Relaxed structures from a DFT study of Hf(MeCp)2Me(OMe) adsorbed on amorphous Si2N2O with 1.7 NH2, 3.4 OH and 3.4 NH per nm²

They can include metastable forms and reference structures, such as a clean host or a free molecule. Learned potentials proposed many of the starting structures, and made any amorphous part.

A slab (C14H44HfN38O19Si35), relaxed in r2SCAN+rVV10 with the first 43 atoms held:
151
Lattice="10.922 0 0 0.0679 10.7905 0 0 0 36" pbc="T T F"
H 0.708 9.594 5
H 10.115 7.177 5.79
N 0.896 10.101 5.853
H 7.609 5.787 5.981
H 4.85 7.588 6.139
H 3.106 3.447 6.18
H 0.412 4.178 6.151
H 6.426 8.573 6.28
H 3.903 5.499 6.486
H 7.761 3.693 6.649
O 9.733 1.228 6.785
H 4.053 0.94 6.923
N 7.094 8.241 6.956
Si 10.594 10.637 6.956
N 2.712 3.195 7.079
Si 4.576 6.609 7.206
Si 7.427 6.565 7.23
Si 10.137 7.73 7.165
N 9.49 9.339 7.226
N 7.232 0.273 7.261
Si 1.631 9.395 7.302
H 3.095 9.39 7.338
N 7.762 3.068 7.436
Si 1.142 3.917 7.402
H 6.286 0.528 7.525
Si 8.35 1.5 7.583
N 0.922 7.84 7.628
Si 3.59 1.934 7.909
Si 7.85 9.495 7.861
N 6.018 6.035 8.082
N 8.939 6.819 8.06
N 0.775 10.541 8.269
N 3.588 7.161 8.469
O 0.424 2.97 8.571
N 1.164 5.246 8.554
Si 1.85 6.815 8.665
O 4.874 2.335 8.835
O 2.588 1.441 9.069
Si 8.107 3.356 9.133
N 8.503 1.684 9.304
N 9.365 4.446 9.44
Si 9.002 6.091 9.548
Si 0.161 4.258 9.594
Si 1.457 0.441 9.607
N 7.653 9.658 9.615
Si 6.16 5.465 9.727
N 6.686 3.827 9.955
Si 3.833 7.181 10.188
Si 7.765 0.536 10.256
Si 5.567 2.563 10.29
O 10.334 6.607 10.295
N 2.102 7.258 10.347
O 2.446 10.036 10.272
N 7.522 6.307 10.382
O 4.795 5.894 10.498
N 0.429 1.043 10.881
N 6.265 1.107 10.97
O 4.387 8.383 11.137
Si 1.801 8.781 11.069
N 0.129 9.107 11.075
O 4.598 3.36 11.301
N 0.422 4.021 11.322
Si 7.955 9.213 11.331
N 8.797 10.731 11.539
Si 10.417 7.641 11.557
Si 10.465 10.616 11.678
Si 0.833 2.417 11.863
Si 7.992 6.405 12.024
N 8.815 7.91 11.977
N 2.45 2.223 12.329
N 6.635 9.346 12.437
Si 5.925 0.194 12.467
Si 3.678 3.371 12.601
Si 10.745 5.074 12.708
N 0.36 6.743 12.705
N 2.304 8.688 12.72
Si 3.982 8.986 12.656
N 8.978 5.15 12.758
N 4.31 10.693 12.776
O 3.169 4.816 13.096
O 10.894 2.156 13.256
N 6.846 6.436 13.266
O 10.736 10.478 13.305
Si 3.241 1.138 13.435
O 6.606 1.046 13.695
Si 6.441 8.086 13.703
Si 1.375 7.673 13.781
N 4.362 2.436 13.893
N 4.77 8.202 13.937
O 6.756 3.768 14.013
Si 7.719 5.081 13.999
Si 0.323 0.892 14.231
N 0.599 4.579 14.16
H 4.24 7.433 14.345
Si 6.004 2.374 14.426
N 2.004 0.72 14.548
H 0.351 3.669 14.516
Si 2.245 5.021 14.459
H 10.792 9.111 14.493
N 2.354 6.682 14.77
O 0.485 8.479 14.894
O 7.347 8.454 15.018
H 2.228 0.105 15.322
H 3.363 3.39 15.415
H 7.825 7.689 15.373
N 8.38 5.428 15.532
H 9.509 0.92 15.621
O 10.469 0.988 15.65
H 9.391 5.447 15.589
O 2.807 4.134 15.703
H 2.314 6.923 15.764
H 3.337 9.126 15.903
N 6.25 2.154 16.099
H 5.068 6.644 16.164
H 7.973 5.023 16.362
H 6.004 1.259 16.5
H 5.992 2.899 16.73
H 5.88 9.078 16.68
C 3.689 9.415 16.883
H 0.186 6.83 17.104
C 5.222 6.376 17.214
H 0.934 9.419 17.187
H 1.01 5.262 17.302
H 5.041 5.3 17.307
C 5.043 9.363 17.301
H 6.276 6.571 17.443
H 1.093 0.281 17.746
C 0.909 6.274 17.713
O 2.144 6.93 17.704
C 2.884 9.82 17.977
C 1.405 10.027 17.96
H 3.116 4.249 18.239
Hf 3.798 7.531 18.543
H 0.512 6.188 18.732
C 5.082 9.721 18.664
H 0.955 9.776 18.922
C 3.751 9.99 19.083
C 3.287 4.13 19.314
H 5.965 9.77 19.283
H 4.069 3.38 19.441
H 2.368 3.734 19.748
H 5.883 5.457 19.762
C 3.671 5.417 19.973
C 4.982 5.941 20.105
H 3.447 10.31 20.069
C 2.792 6.366 20.544
H 1.717 6.271 20.593
C 4.91 7.198 20.748
C 3.545 7.465 21.016
H 5.745 7.832 21.003
H 3.15 8.332 21.521

A slab (C14H44HfN38O19Si35), relaxed in r2SCAN+rVV10 with the first 43 atoms held:
151
Lattice="10.922 0 0 0.0679 10.7905 0 0 0 36" pbc="T T F"
H 0.708 9.594 5
H 10.115 7.177 5.79
N 0.896 10.101 5.853
H 7.609 5.787 5.981
H 4.85 7.588 6.139
H 3.106 3.447 6.18
H 0.412 4.178 6.151
H 6.426 8.573 6.28
H 3.903 5.499 6.486
H 7.761 3.693 6.649
O 9.733 1.228 6.785
H 4.053 0.94 6.923
N 7.094 8.241 6.956
Si 10.594 10.637 6.956
N 2.712 3.195 7.079
Si 4.576 6.609 7.206
Si 7.427 6.565 7.23
Si 10.137 7.73 7.165
N 9.49 9.339 7.226
N 7.232 0.273 7.261
Si 1.631 9.395 7.302
H 3.095 9.39 7.338
N 7.762 3.068 7.436
Si 1.142 3.917 7.402
H 6.286 0.528 7.525
Si 8.35 1.5 7.583
N 0.922 7.84 7.628
Si 3.59 1.934 7.909
Si 7.85 9.495 7.861
N 6.018 6.035 8.082
N 8.939 6.819 8.06
N 0.775 10.541 8.269
N 3.588 7.161 8.469
O 0.424 2.97 8.571
N 1.164 5.246 8.554
Si 1.85 6.815 8.665
O 4.874 2.335 8.835
O 2.588 1.441 9.069
Si 8.107 3.356 9.133
N 8.503 1.684 9.304
N 9.365 4.446 9.44
Si 9.002 6.091 9.548
Si 0.161 4.258 9.594
Si 1.457 0.441 9.608
N 7.654 9.659 9.615
Si 6.16 5.465 9.727
N 6.686 3.829 9.954
Si 3.833 7.181 10.189
Si 7.766 0.538 10.258
Si 5.567 2.566 10.289
O 10.332 6.608 10.295
N 2.102 7.258 10.347
O 2.445 10.036 10.277
N 7.521 6.308 10.381
O 4.796 5.895 10.498
N 0.426 1.042 10.881
N 6.266 1.111 10.971
O 4.387 8.378 11.146
Si 1.802 8.78 11.073
N 0.13 9.107 11.082
O 4.595 3.368 11.292
N 0.416 4.019 11.322
Si 7.956 9.215 11.33
N 8.798 10.731 11.541
Si 10.416 7.639 11.559
Si 10.466 10.616 11.682
Si 0.828 2.416 11.864
Si 7.988 6.407 12.024
N 8.814 7.91 11.978
N 2.449 2.224 12.315
N 6.633 9.351 12.431
Si 5.925 0.2 12.467
Si 3.67 3.377 12.589
Si 10.738 5.071 12.706
N 0.362 6.736 12.702
N 2.306 8.679 12.725
Si 3.981 8.986 12.663
N 8.973 5.153 12.761
N 4.311 10.693 12.773
O 3.152 4.821 13.083
O 10.895 2.153 13.259
N 6.842 6.444 13.266
O 10.741 10.482 13.309
Si 3.243 1.143 13.425
O 6.599 1.054 13.699
Si 6.446 8.096 13.698
Si 1.373 7.666 13.783
N 4.362 2.443 13.877
O 6.756 3.781 14.02
Si 7.721 5.093 14.006
N 4.776 8.212 13.952
Si 0.336 0.893 14.239
N 0.584 4.576 14.16
Si 5.998 2.386 14.426
H 4.249 7.448 14.373
N 2.016 0.729 14.542
H 0.329 3.673 14.527
Si 2.23 5.011 14.452
H 10.799 9.126 14.458
N 2.345 6.672 14.784
O 0.459 8.472 14.875
O 7.349 8.473 15.012
H 7.915 7.744 15.308
H 2.254 0.18 15.362
H 3.341 3.359 15.39
N 8.374 5.463 15.533
H 9.383 5.488 15.61
H 9.545 0.896 15.665
O 10.505 0.97 15.669
O 2.806 4.118 15.68
H 2.266 6.877 15.783
H 4.41 9.324 16.016
N 6.223 2.188 16.102
H 7.944 5.147 16.39
H 5.894 1.335 16.533
H 4.685 5.628 16.457
H 1.771 9.305 16.594
H 6.044 2.971 16.715
H 6.324 7.722 16.909
C 3.962 9.591 16.965
H 0.288 7.456 17.241
H 0.436 5.688 17.342
C 2.571 9.6 17.263
C 5.053 5.961 17.419
C 5.903 7.07 17.66
C 0.739 6.634 17.81
O 2.136 6.725 17.826
H 3.026 4.162 18.118
C 4.649 9.995 18.139
H 5.721 10.073 18.248
Hf 3.655 7.722 18.543
C 2.398 9.986 18.608
C 4.69 5.387 18.666
H 4.374 3.269 18.823
H 0.341 6.65 18.832
C 3.805 4.203 18.878
H 0.588 0.36 18.993
C 6.066 7.191 19.058
H 0.372 9.414 19.053
C 3.691 10.212 19.151
C 1.092 10.197 19.301
H 6.644 7.946 19.57
C 5.314 6.162 19.673
H 3.336 4.237 19.863
H 3.894 10.505 20.171
H 1.216 10.218 20.383
H 5.223 5.992 20.735
C 2.913 7.603 20.66
H 1.936 8.089 20.747
H 2.777 6.554 20.94
H 3.565 8.054 21.416

A slab (C14H44HfN38O19Si35), relaxed in r2SCAN+rVV10 with the first 43 atoms held:
151
Lattice="10.922 0 0 0.0679 10.7905 0 0 0 36" pbc="T T F"
H 0.708 9.594 5
H 10.115 7.177 5.79
N 0.896 10.101 5.853
H 7.609 5.787 5.981
H 4.85 7.588 6.139
H 3.106 3.447 6.18
H 0.412 4.178 6.151
H 6.426 8.573 6.28
H 3.903 5.499 6.486
H 7.761 3.693 6.649
O 9.733 1.228 6.785
H 4.053 0.94 6.923
N 7.094 8.241 6.956
Si 10.594 10.637 6.956
N 2.712 3.195 7.079
Si 4.576 6.609 7.206
Si 7.427 6.565 7.23
Si 10.137 7.73 7.165
N 9.49 9.339 7.226
N 7.232 0.273 7.261
Si 1.631 9.395 7.302
H 3.095 9.39 7.338
N 7.762 3.068 7.436
Si 1.142 3.917 7.402
H 6.286 0.528 7.525
Si 8.35 1.5 7.583
N 0.922 7.84 7.628
Si 3.59 1.934 7.909
Si 7.85 9.495 7.861
N 6.018 6.035 8.082
N 8.939 6.819 8.06
N 0.775 10.541 8.269
N 3.588 7.161 8.469
O 0.424 2.97 8.571
N 1.164 5.246 8.554
Si 1.85 6.815 8.665
O 4.874 2.335 8.835
O 2.588 1.441 9.069
Si 8.107 3.356 9.133
N 8.503 1.684 9.304
N 9.365 4.446 9.44
Si 9.002 6.091 9.548
Si 0.161 4.258 9.594
Si 1.457 0.442 9.608
N 7.65 9.662 9.614
Si 6.162 5.467 9.729
N 6.685 3.828 9.955
Si 3.834 7.178 10.186
Si 7.763 0.541 10.259
Si 5.565 2.566 10.293
O 10.338 6.608 10.288
N 2.102 7.256 10.347
O 2.451 10.037 10.269
N 7.522 6.315 10.381
O 4.797 5.893 10.499
N 0.433 1.043 10.888
N 6.267 1.113 10.985
O 4.388 8.38 11.135
Si 1.804 8.783 11.062
N 0.133 9.111 11.065
O 4.584 3.359 11.294
N 0.423 4.019 11.322
Si 7.958 9.214 11.323
Si 10.424 7.643 11.547
N 8.797 10.732 11.538
Si 10.465 10.614 11.678
Si 0.832 2.419 11.873
Si 8.006 6.421 12.02
N 8.827 7.921 11.97
N 2.449 2.23 12.344
N 6.638 9.334 12.429
Si 5.928 0.18 12.473
Si 3.682 3.372 12.607
Si 10.743 5.077 12.708
N 8.985 5.16 12.735
N 0.361 6.746 12.701
N 2.304 8.682 12.715
Si 3.979 8.977 12.654
N 4.312 10.681 12.771
O 3.191 4.824 13.112
O 10.9 2.143 13.269
N 6.863 6.451 13.267
O 10.723 10.463 13.305
Si 3.246 1.127 13.427
O 6.599 0.998 13.734
O 6.751 3.721 13.728
Si 6.433 8.091 13.701
Si 1.369 7.677 13.772
N 4.37 2.421 13.89
Si 7.683 5.041 13.936
N 4.755 8.182 13.935
N 0.616 4.566 14.143
Si 0.329 0.868 14.229
H 4.223 7.416 14.343
Si 6.033 2.396 14.355
N 2.013 0.665 14.528
Si 2.248 5.013 14.463
H 10.76 9.071 14.538
H 0.324 3.693 14.552
N 2.342 6.682 14.785
O 0.512 8.485 14.907
O 7.31 8.515 15.006
H 2.272 10.698 15.175
H 3.364 3.396 15.45
H 9.531 0.95 15.636
N 8.105 5.143 15.572
O 10.493 0.96 15.661
O 2.831 4.162 15.722
H 2.131 6.901 15.754
H 8.746 5.869 15.866
H 7.013 8.119 15.851
N 6.406 2.424 16.015
H 8.278 4.276 16.061
H 5.086 9.733 16.126
H 5.561 6.024 16.151
H 7.733 10.259 16.38
H 6.388 1.593 16.587
H 6.177 3.245 16.557
H 4.353 7.2 16.706
H 4.362 0.407 16.872
H 9.412 8.237 16.943
C 5.236 6.627 17.006
C 4.878 10.22 17.081
O 6.266 7.491 17.402
C 7.452 10.416 17.412
H 4.127 9.629 17.61
H 4.951 5.942 17.812
H 9.428 6.726 17.865
C 9.316 7.815 17.949
C 6.122 10.379 17.897
H 7.271 5.045 18.047
H 9.405 10.692 18.444
H 10.178 8.171 18.523
C 8.33 10.623 18.509
Hf 7.312 8.33 18.831
C 7.235 4.803 19.113
H 6.353 4.183 19.286
H 8.116 4.204 19.347
C 6.19 10.521 19.306
C 7.55 10.699 19.677
C 7.196 6.039 19.956
H 5.339 10.54 19.972
H 5.025 6.519 20.094
C 6.046 6.769 20.349
H 9.345 6.416 20.361
C 8.317 6.716 20.49
H 7.849 0.058 20.681
C 6.455 7.878 21.124
C 7.867 7.849 21.209
H 5.806 8.609 21.579
H 8.491 8.551 21.74

A slab (C14H44HfN38O19Si35), relaxed in r2SCAN+rVV10 with the first 43 atoms held:
151
Lattice="10.922 0 0 0.0679 10.7905 0 0 0 36" pbc="T T F"
H 0.708 9.594 5
H 10.115 7.177 5.79
N 0.896 10.101 5.853
H 7.609 5.787 5.981
H 4.85 7.588 6.139
H 3.106 3.447 6.18
H 0.412 4.178 6.151
H 6.426 8.573 6.28
H 3.903 5.499 6.486
H 7.761 3.693 6.649
O 9.733 1.228 6.785
H 4.053 0.94 6.923
N 7.094 8.241 6.956
Si 10.594 10.637 6.956
N 2.712 3.195 7.079
Si 4.576 6.609 7.206
Si 7.427 6.565 7.23
Si 10.137 7.73 7.165
N 9.49 9.339 7.226
N 7.232 0.273 7.261
Si 1.631 9.395 7.302
H 3.095 9.39 7.338
N 7.762 3.068 7.436
Si 1.142 3.917 7.402
H 6.286 0.528 7.525
Si 8.35 1.5 7.583
N 0.922 7.84 7.628
Si 3.59 1.934 7.909
Si 7.85 9.495 7.861
N 6.018 6.035 8.082
N 8.939 6.819 8.06
N 0.775 10.541 8.269
N 3.588 7.161 8.469
O 0.424 2.97 8.571
N 1.164 5.246 8.554
Si 1.85 6.815 8.665
O 4.874 2.335 8.835
O 2.588 1.441 9.069
Si 8.107 3.356 9.133
N 8.503 1.684 9.304
N 9.365 4.446 9.44
Si 9.002 6.091 9.548
Si 0.161 4.258 9.594
Si 1.457 0.441 9.607
N 7.653 9.658 9.615
Si 6.161 5.466 9.728
N 6.687 3.829 9.954
Si 3.833 7.181 10.189
Si 7.765 0.537 10.258
Si 5.568 2.565 10.289
O 10.334 6.607 10.295
N 2.102 7.258 10.348
O 2.447 10.037 10.274
N 7.522 6.309 10.386
O 4.797 5.896 10.499
N 0.425 1.042 10.878
N 6.265 1.109 10.971
O 4.387 8.38 11.142
Si 1.804 8.781 11.072
N 0.132 9.107 11.079
O 4.598 3.368 11.293
N 0.421 4.021 11.319
Si 7.956 9.213 11.331
N 8.798 10.73 11.54
Si 10.42 7.64 11.557
Si 10.466 10.616 11.68
Si 0.828 2.417 11.859
Si 7.995 6.409 12.029
N 8.819 7.912 11.978
N 2.449 2.222 12.307
N 6.635 9.346 12.435
Si 5.924 0.194 12.467
Si 3.672 3.372 12.588
Si 10.743 5.07 12.704
N 0.362 6.739 12.706
N 2.307 8.683 12.724
Si 3.985 8.982 12.662
N 8.979 5.148 12.752
N 4.31 10.69 12.774
O 3.159 4.814 13.091
O 10.882 2.156 13.247
N 6.868 6.447 13.29
O 10.741 10.48 13.307
Si 3.24 1.14 13.421
O 6.604 1.045 13.697
Si 6.449 8.097 13.711
Si 1.373 7.67 13.781
N 4.359 2.436 13.876
N 4.776 8.199 13.944
O 6.749 3.767 14.003
Si 7.728 5.069 14.001
Si 0.326 0.901 14.23
N 0.593 4.573 14.155
Si 5.995 2.374 14.42
H 4.26 7.429 14.364
N 2.003 0.75 14.536
H 0.323 3.682 14.54
Si 2.237 5.004 14.456
H 10.823 9.137 14.485
N 2.351 6.668 14.768
O 0.486 8.48 14.893
O 7.34 8.506 15.026
H 2.248 0.232 15.372
H 3.316 3.356 15.434
H 7.856 7.777 15.393
N 8.37 5.346 15.552
H 9.36 5.546 15.612
H 9.533 0.894 15.654
O 10.492 0.977 15.66
O 2.796 4.129 15.706
H 2.365 6.92 15.751
H 3.197 9.167 15.764
H 4.985 5.577 16.021
N 6.224 2.16 16.097
H 8.076 4.776 16.331
H 5.987 1.253 16.48
H 5.934 6.991 16.55
H 5.904 2.884 16.725
C 3.454 9.584 16.727
H 5.646 9.193 16.811
C 5.299 6.167 16.895
C 4.759 9.589 17.287
H 1.415 5.691 17.418
H 0.363 8.165 17.379
H 5.913 5.52 17.537
H 1.518 10.357 17.518
O 4.193 6.62 17.601
C 2.578 10.203 17.651
C 0.804 7.679 18.238
C 1.344 6.371 18.255
Hf 3.263 7.994 18.603
C 4.692 10.191 18.562
C 3.335 10.547 18.793
H 3.163 4.451 19.205
H 6.703 9.876 19.241
H 6.097 0.765 19.279
C 5.848 10.521 19.446
C 1.841 6.097 19.548
C 0.943 8.214 19.545
H 2.891 0.235 19.686
H 0.632 9.197 19.865
C 2.488 4.822 19.978
H 1.737 4.048 20.16
H 5.587 7.945 20.191
C 1.588 7.245 20.344
C 4.53 7.819 20.449
H 5.592 10.423 20.5
H 3.056 4.955 20.899
H 4.425 6.822 20.888
H 4.302 8.543 21.238
H 1.857 7.355 21.384
